Relaxed structures from a DFT study of cyclo[CH2CH2CH2CH2CH] adsorbed on Al-terminated Al3Ta(110)

They can include metastable forms and reference structures, such as a clean host or a free molecule. Learned potentials proposed many of the starting structures, and made any amorphous part.

A slab (Al66C5H9Ta18), relaxed in rev-vdW-DF2 with the first 48 atoms held:
98
Lattice="10.8783 0 0 -2.7196 12.8247 0 0 0 25" pbc="T T F"
Al 1.36 2.138 6
Al 4.079 2.138 6
Al 6.799 2.138 6
Al 9.518 2.138 6
Al -1.36 6.412 6
Al 1.36 6.412 6
Al 4.079 6.412 6
Al 6.799 6.412 6
Al -1.36 10.687 6
Al 1.36 10.687 6
Al 4.079 10.687 6
Al 6.799 10.687 6
Al 0 0 7.36
Ta 2.72 0 7.36
Al 5.439 0 7.36
Ta 8.159 0 7.36
Ta 0 4.275 7.36
Al 2.72 4.275 7.36
Ta 5.439 4.275 7.36
Al 8.159 4.275 7.36
Al 0 8.55 7.36
Ta 2.72 8.55 7.36
Al 5.439 8.55 7.36
Ta 8.159 8.55 7.36
Al 1.36 2.138 8.72
Al 4.079 2.138 8.72
Al 6.799 2.138 8.72
Al 9.518 2.138 8.72
Al -1.36 6.412 8.72
Al 1.36 6.412 8.72
Al 4.079 6.412 8.72
Al 6.799 6.412 8.72
Al -1.36 10.687 8.72
Al 1.36 10.687 8.72
Al 4.079 10.687 8.72
Al 6.799 10.687 8.72
Ta 0 0 10.079
Al 2.72 0 10.079
Ta 5.439 0 10.079
Al 8.159 0 10.079
Al 0 4.275 10.079
Ta 2.72 4.275 10.079
Al 5.439 4.275 10.079
Ta 8.159 4.275 10.079
Ta 0 8.55 10.079
Al 2.72 8.55 10.079
Ta 5.439 8.55 10.079
Al 8.159 8.55 10.079
Al 1.362 2.142 11.41
Al 4.084 2.135 11.414
Al 6.799 2.131 11.412
Al 9.521 2.139 11.415
Al 1.357 6.411 11.414
Al 4.079 6.418 11.413
Al 6.794 6.414 11.414
Al 9.516 6.408 11.41
Al -1.36 10.688 11.409
Al 1.363 10.682 11.391
Al 6.797 10.692 11.39
Al 4.08 10.687 11.493
Ta 0 4.275 12.789
Ta 5.439 4.276 12.797
Ta 2.698 8.552 12.771
Ta 8.15 8.552 12.787
Ta 0.009 12.823 12.786
Ta 5.461 12.821 12.772
Al 0.014 0.012 12.985
Al 2.72 4.278 13.004
Al 8.159 4.272 13.003
Al -0.014 8.538 12.988
Al 5.415 8.599 13.012
Al 2.745 12.772 13.029
Al 4.088 2.13 14.048
Al 6.81 2.123 14.048
Al 1.359 6.424 14.05
Al 6.792 6.42 14.049
Al -1.358 10.688 14.046
Al 1.344 10.657 14.01
Al 6.815 10.719 14.008
Al 1.364 2.136 14.053
Al 9.519 2.125 14.051
Al 4.068 6.43 14.053
Al 9.515 6.413 14.053
Al 4.076 10.675 14.365
H 6.058 0.462 16.302
C 4.223 10.524 16.395
H 4.925 9.679 16.54
H 1.519 11.883 16.537
H 5.527 12.326 16.542
H 2.222 9.564 16.596
C 2.893 10.264 17.126
C 4.72 11.804 17.085
C 3.454 12.668 17.212
C 2.271 11.667 17.318
H 6.221 0.54 18.062
H 3.094 9.811 18.116
H 5.112 11.565 18.093
H 1.744 11.746 18.28

A slab (Al66C5H9Ta18), relaxed in rev-vdW-DF2 with the first 48 atoms held:
98
Lattice="10.8783 0 0 -2.7196 12.8247 0 0 0 25" pbc="T T F"
Al 1.36 2.138 6
Al 4.079 2.138 6
Al 6.799 2.138 6
Al 9.518 2.138 6
Al -1.36 6.412 6
Al 1.36 6.412 6
Al 4.079 6.412 6
Al 6.799 6.412 6
Al -1.36 10.687 6
Al 1.36 10.687 6
Al 4.079 10.687 6
Al 6.799 10.687 6
Al 0 0 7.36
Ta 2.72 0 7.36
Al 5.439 0 7.36
Ta 8.159 0 7.36
Ta 0 4.275 7.36
Al 2.72 4.275 7.36
Ta 5.439 4.275 7.36
Al 8.159 4.275 7.36
Al 0 8.55 7.36
Ta 2.72 8.55 7.36
Al 5.439 8.55 7.36
Ta 8.159 8.55 7.36
Al 1.36 2.138 8.72
Al 4.079 2.138 8.72
Al 6.799 2.138 8.72
Al 9.518 2.138 8.72
Al -1.36 6.412 8.72
Al 1.36 6.412 8.72
Al 4.079 6.412 8.72
Al 6.799 6.412 8.72
Al -1.36 10.687 8.72
Al 1.36 10.687 8.72
Al 4.079 10.687 8.72
Al 6.799 10.687 8.72
Ta 0 0 10.079
Al 2.72 0 10.079
Ta 5.439 0 10.079
Al 8.159 0 10.079
Al 0 4.275 10.079
Ta 2.72 4.275 10.079
Al 5.439 4.275 10.079
Ta 8.159 4.275 10.079
Ta 0 8.55 10.079
Al 2.72 8.55 10.079
Ta 5.439 8.55 10.079
Al 8.159 8.55 10.079
Al 1.362 2.135 11.413
Al 4.081 2.132 11.412
Al 6.803 2.141 11.413
Al 9.519 2.144 11.414
Al 1.358 6.407 11.39
Al 4.079 6.412 11.407
Al 6.801 6.418 11.392
Al -1.36 10.682 11.414
Al 1.356 10.685 11.413
Al 4.078 10.692 11.413
Al 6.796 10.689 11.413
Al -1.359 6.413 11.489
Ta 8.157 0.008 12.793
Ta 0.022 4.279 12.774
Ta 5.445 4.278 12.784
Ta 2.713 8.546 12.787
Ta 8.137 8.55 12.77
Ta 0.002 12.816 12.794
Al 0 0.001 13.008
Al 5.439 0 13.001
Al 2.733 4.258 12.984
Al 8.183 4.331 13.03
Al -0.024 8.501 13.01
Al 5.427 8.562 12.991
Al 6.809 2.148 14.047
Al 1.377 6.379 14.007
Al 4.081 6.41 14.042
Al 6.787 6.442 14.014
Al 1.351 10.679 14.05
Al 6.8 10.678 14.05
Al 1.358 2.148 14.052
Al 4.082 2.136 14.052
Al 9.531 2.156 14.051
Al -1.373 10.669 14.052
Al 4.077 10.689 14.053
Al -1.361 6.433 14.358
H 7.833 4.302 16.3
C -1.164 6.541 16.388
H -0.646 4.38 16.535
H 6.709 6.324 16.465
H -0.194 7.051 16.551
H 8.225 8.187 16.557
C 9.679 5.167 17.076
C 8.577 7.293 17.1
C 8.174 4.853 17.195
C 7.469 6.233 17.273
H 7.947 4.216 18.062
H -0.753 5.239 18.087
H 8.918 7.635 18.096
H 6.906 6.373 18.208

A slab (Al66C5H9Ta18), relaxed in rev-vdW-DF2 with the first 48 atoms held:
98
Lattice="10.8783 0 0 -2.7196 12.8247 0 0 0 25" pbc="T T F"
Al 1.36 2.138 6
Al 4.079 2.138 6
Al 6.799 2.138 6
Al 9.518 2.138 6
Al -1.36 6.412 6
Al 1.36 6.412 6
Al 4.079 6.412 6
Al 6.799 6.412 6
Al -1.36 10.687 6
Al 1.36 10.687 6
Al 4.079 10.687 6
Al 6.799 10.687 6
Al 0 0 7.36
Ta 2.72 0 7.36
Al 5.439 0 7.36
Ta 8.159 0 7.36
Ta 0 4.275 7.36
Al 2.72 4.275 7.36
Ta 5.439 4.275 7.36
Al 8.159 4.275 7.36
Al 0 8.55 7.36
Ta 2.72 8.55 7.36
Al 5.439 8.55 7.36
Ta 8.159 8.55 7.36
Al 1.36 2.138 8.72
Al 4.079 2.138 8.72
Al 6.799 2.138 8.72
Al 9.518 2.138 8.72
Al -1.36 6.412 8.72
Al 1.36 6.412 8.72
Al 4.079 6.412 8.72
Al 6.799 6.412 8.72
Al -1.36 10.687 8.72
Al 1.36 10.687 8.72
Al 4.079 10.687 8.72
Al 6.799 10.687 8.72
Ta 0 0 10.079
Al 2.72 0 10.079
Ta 5.439 0 10.079
Al 8.159 0 10.079
Al 0 4.275 10.079
Ta 2.72 4.275 10.079
Al 5.439 4.275 10.079
Ta 8.159 4.275 10.079
Ta 0 8.55 10.079
Al 2.72 8.55 10.079
Ta 5.439 8.55 10.079
Al 8.159 8.55 10.079
Al 1.36 2.144 11.413
Al 4.075 2.14 11.413
Al 6.797 2.133 11.41
Al 9.516 2.136 11.414
Al -1.357 6.407 11.389
Al 4.077 6.418 11.391
Al 6.799 6.412 11.408
Al -1.356 10.686 11.414
Al 1.36 10.683 11.413
Al 4.082 10.688 11.414
Al 6.801 10.691 11.411
Al 1.359 6.414 11.492
Ta 2.72 0 12.797
Ta 8.159 0 12.789
Ta -0.021 4.28 12.774
Ta 5.43 4.277 12.784
Ta 2.741 8.549 12.771
Ta 8.168 8.547 12.787
Al 0 0.003 13.003
Al 2.695 4.33 13.031
Al 8.145 4.261 12.985
Al 0.023 8.505 13.008
Al 5.452 8.56 12.991
Al 2.72 12.823 13.004
Al 4.071 2.147 14.047
Al 4.093 6.44 14.014
Al 6.797 6.41 14.044
Al 9.501 6.38 14.007
Al -1.353 10.681 14.049
Al 4.081 10.677 14.049
Al 6.795 2.139 14.052
Al 9.518 2.149 14.05
Al 1.349 2.153 14.05
Al 1.372 10.672 14.052
Al 6.803 10.687 14.052
Al 1.362 6.438 14.357
H 2.843 4.191 16.28
C 1.163 6.568 16.385
H 0.46 4.46 16.533
H 4.144 6.095 16.481
H 0.24 7.16 16.54
H 2.785 8.083 16.566
C 1.08 5.196 17.073
C 2.357 7.219 17.104
C 2.551 4.755 17.186
C 3.371 6.069 17.279
H 2.725 4.087 18.043
H 0.645 5.306 18.085
H 2.041 7.586 18.099
H 3.932 6.155 18.223

A slab (Al66C5H9Ta18), relaxed in rev-vdW-DF2 with the first 48 atoms held:
98
Lattice="10.8783 0 0 -2.7196 12.8247 0 0 0 25" pbc="T T F"
Al 1.36 2.138 6
Al 4.079 2.138 6
Al 6.799 2.138 6
Al 9.518 2.138 6
Al -1.36 6.412 6
Al 1.36 6.412 6
Al 4.079 6.412 6
Al 6.799 6.412 6
Al -1.36 10.687 6
Al 1.36 10.687 6
Al 4.079 10.687 6
Al 6.799 10.687 6
Al 0 0 7.36
Ta 2.72 0 7.36
Al 5.439 0 7.36
Ta 8.159 0 7.36
Ta 0 4.275 7.36
Al 2.72 4.275 7.36
Ta 5.439 4.275 7.36
Al 8.159 4.275 7.36
Al 0 8.55 7.36
Ta 2.72 8.55 7.36
Al 5.439 8.55 7.36
Ta 8.159 8.55 7.36
Al 1.36 2.138 8.72
Al 4.079 2.138 8.72
Al 6.799 2.138 8.72
Al 9.518 2.138 8.72
Al -1.36 6.412 8.72
Al 1.36 6.412 8.72
Al 4.079 6.412 8.72
Al 6.799 6.412 8.72
Al -1.36 10.687 8.72
Al 1.36 10.687 8.72
Al 4.079 10.687 8.72
Al 6.799 10.687 8.72
Ta 0 0 10.079
Al 2.72 0 10.079
Ta 5.439 0 10.079
Al 8.159 0 10.079
Al 0 4.275 10.079
Ta 2.72 4.275 10.079
Al 5.439 4.275 10.079
Ta 8.159 4.275 10.079
Ta 0 8.55 10.079
Al 2.72 8.55 10.079
Ta 5.439 8.55 10.079
Al 8.159 8.55 10.079
Al 1.357 2.133 11.41
Al 4.077 2.136 11.414
Al 6.799 2.143 11.413
Al 9.514 2.14 11.413
Al 1.36 6.412 11.409
Al 4.082 6.407 11.389
Al 9.516 6.418 11.391
Al -1.357 10.688 11.414
Al 1.362 10.691 11.411
Al 4.084 10.686 11.414
Al 6.799 10.682 11.413
Al 6.798 6.414 11.492
Ta 2.72 0 12.789
Ta 8.159 0 12.797
Ta -0.009 4.277 12.784
Ta 5.418 4.28 12.774
Ta 2.728 8.546 12.787
Ta 8.18 8.548 12.771
Al 5.439 0.003 13.003
Al 2.705 4.261 12.985
Al 8.134 4.329 13.031
Al 5.462 8.504 13.009
Al 0.013 8.56 12.991
Al -2.72 12.822 13.004
Al 4.079 2.149 14.05
Al 9.51 2.146 14.047
Al 6.787 2.152 14.05
Al -1.347 6.439 14.014
Al 1.358 6.41 14.044
Al 4.062 6.379 14.007
Al -1.359 10.677 14.049
Al 4.086 10.681 14.049
Al 1.355 2.139 14.052
Al 1.364 10.687 14.052
Al 6.81 10.671 14.052
Al 6.8 6.436 14.357
H 8.271 4.174 16.277
C 6.601 6.558 16.386
H 5.888 4.453 16.526
H 9.58 6.071 16.486
H 5.681 7.154 16.542
H 8.229 8.065 16.575
C 6.511 5.184 17.069
C 7.797 7.202 17.109
C 7.98 4.736 17.184
C 8.806 6.046 17.283
H 8.149 4.065 18.039
H 6.074 5.293 18.081
H 7.481 7.566 18.105
H 9.364 6.126 18.227
